Relaxed structures: P63/mmc Zr(0001) on R-3m PdCoO2(0001)

3 cells of Zr(0001) on 4 of PdCoO2(0001), with [01-10] along [1-210]; the film is strained by +0.5% and +0.5% in the plane and −0.3% along its normal. The learned potential PET-MAD placed the film on the substrate, for up to three pairs of terminations. DFT then relaxed up to 6 Å on each side of the interface, with the rest of the substrate held and the rest of the film rigid, and the same atoms of each slab alone.

The interface (Co8O16Pd8Zr15), relaxed in r2SCAN+rVV10:
47
Lattice="5.634 0 0 -2.817 4.8792 0 0 0 35.84" pbc="T T F"
Pd 0.01 0.014 7.003
Pd 2.827 0.014 7.003
Pd -1.399 2.454 7.003
Pd 1.418 2.454 7.003
O 2.815 0.003 9.068
O 5.632 0.003 9.068
O 1.406 2.442 9.068
O 4.223 2.442 9.068
Co 1.405 0.815 10.006
Co 4.223 0.815 10.006
Co -0.003 3.255 10.006
Co 2.814 3.255 10.006
O -0.002 1.629 10.962
O 2.815 1.629 10.962
O -1.411 4.068 10.962
O 1.406 4.068 10.962
Pd -0.003 1.626 12.955
Pd 2.816 1.632 12.955
Pd -1.407 4.067 12.955
Pd 1.408 4.068 12.963
O -0.003 1.628 14.966
O 2.821 1.63 14.967
O -1.406 4.063 14.966
O 1.411 4.066 14.988
Co 0.004 0.006 15.92
Co 2.813 0.001 15.92
Co -1.408 2.441 15.891
Co 1.412 2.435 15.92
O 1.41 0.813 16.936
O 4.208 0.809 17.043
O 0.015 3.24 17.042
O 2.825 3.271 17.042
Zr 1.414 4.065 18.642
Zr -1.405 2.441 18.673
Zr 1.414 0.815 18.955
Zr 5.05 0.814 21.262
Zr 2.416 2.557 21.263
Zr -0.395 3.967 21.264
Zr 1.414 0.813 23.834
Zr -1.403 2.44 23.834
Zr 1.414 4.066 23.834
Zr -0.466 0.811 26.434
Zr 2.351 2.437 26.434
Zr -0.466 4.064 26.434
Zr 1.408 0.812 28.855
Zr 4.225 2.438 28.855
Zr 1.408 4.065 28.855

The strained slab of P63/mmc Zr(0001) alone (Zr15), relaxed in r2SCAN+rVV10:
15
Lattice="5.634 0 0 -2.817 4.8792 0 0 0 23.04" pbc="T T F"
Zr 1.42 0.817 6.502
Zr -1.397 2.449 6.502
Zr 1.416 4.072 6.504
Zr -0.46 0.819 8.905
Zr 2.357 2.445 8.905
Zr -0.46 4.072 8.903
Zr 1.419 0.815 11.518
Zr -1.398 2.441 11.518
Zr 1.419 4.067 11.518
Zr -0.461 0.812 14.119
Zr 2.356 2.439 14.119
Zr -0.461 4.065 14.119
Zr 1.414 0.814 16.54
Zr -1.403 2.44 16.54
Zr 1.413 4.067 16.54

The interface (Co8O16Pd8Zr15), relaxed in r2SCAN+rVV10:
47
Lattice="5.634 0 0 -2.817 4.8792 0 0 0 35.84" pbc="T T F"
O 1.409 0.821 6.837
O 4.226 0.821 6.837
O 0.001 3.26 6.837
O 2.818 3.26 6.837
Co 0 1.634 7.703
Co 2.817 1.634 7.703
Co -1.409 4.073 7.703
Co 1.409 4.073 7.703
O 0.002 0.007 8.69
O 2.819 0.007 8.69
O -1.407 2.447 8.69
O 1.41 2.447 8.69
Pd 0.003 0.003 10.653
Pd 2.82 0.003 10.653
Pd -1.406 2.442 10.653
Pd 1.411 2.442 10.653
O -1.403 2.433 12.646
O 1.412 2.438 12.646
O -2.809 4.877 12.646
O 0.006 4.876 12.646
Co 1.415 0.812 13.607
Co 4.233 0.807 13.607
Co 0.003 3.248 13.607
Co 2.823 3.249 13.605
O 0.006 1.621 14.575
O 2.821 1.622 14.559
O -1.401 4.06 14.561
O 1.415 4.063 14.56
Pd 0.028 1.586 16.746
Pd 3.05 1.594 16.708
Pd 1.323 3.853 16.712
Pd -1.494 4.205 16.721
Zr 1.886 1.567 18.889
Zr -0.87 3.155 18.888
Zr 1.952 4.849 18.893
Zr 2.878 3.179 21.4
Zr 0.055 4.808 21.398
Zr 0.06 1.558 21.471
Zr 1.935 1.544 24.004
Zr -0.882 3.17 24.004
Zr 1.935 4.796 24.004
Zr 0.055 1.541 26.604
Zr 2.872 3.168 26.604
Zr 0.055 4.794 26.604
Zr 1.929 1.543 29.025
Zr -0.888 3.169 29.025
Zr 1.929 4.796 29.025
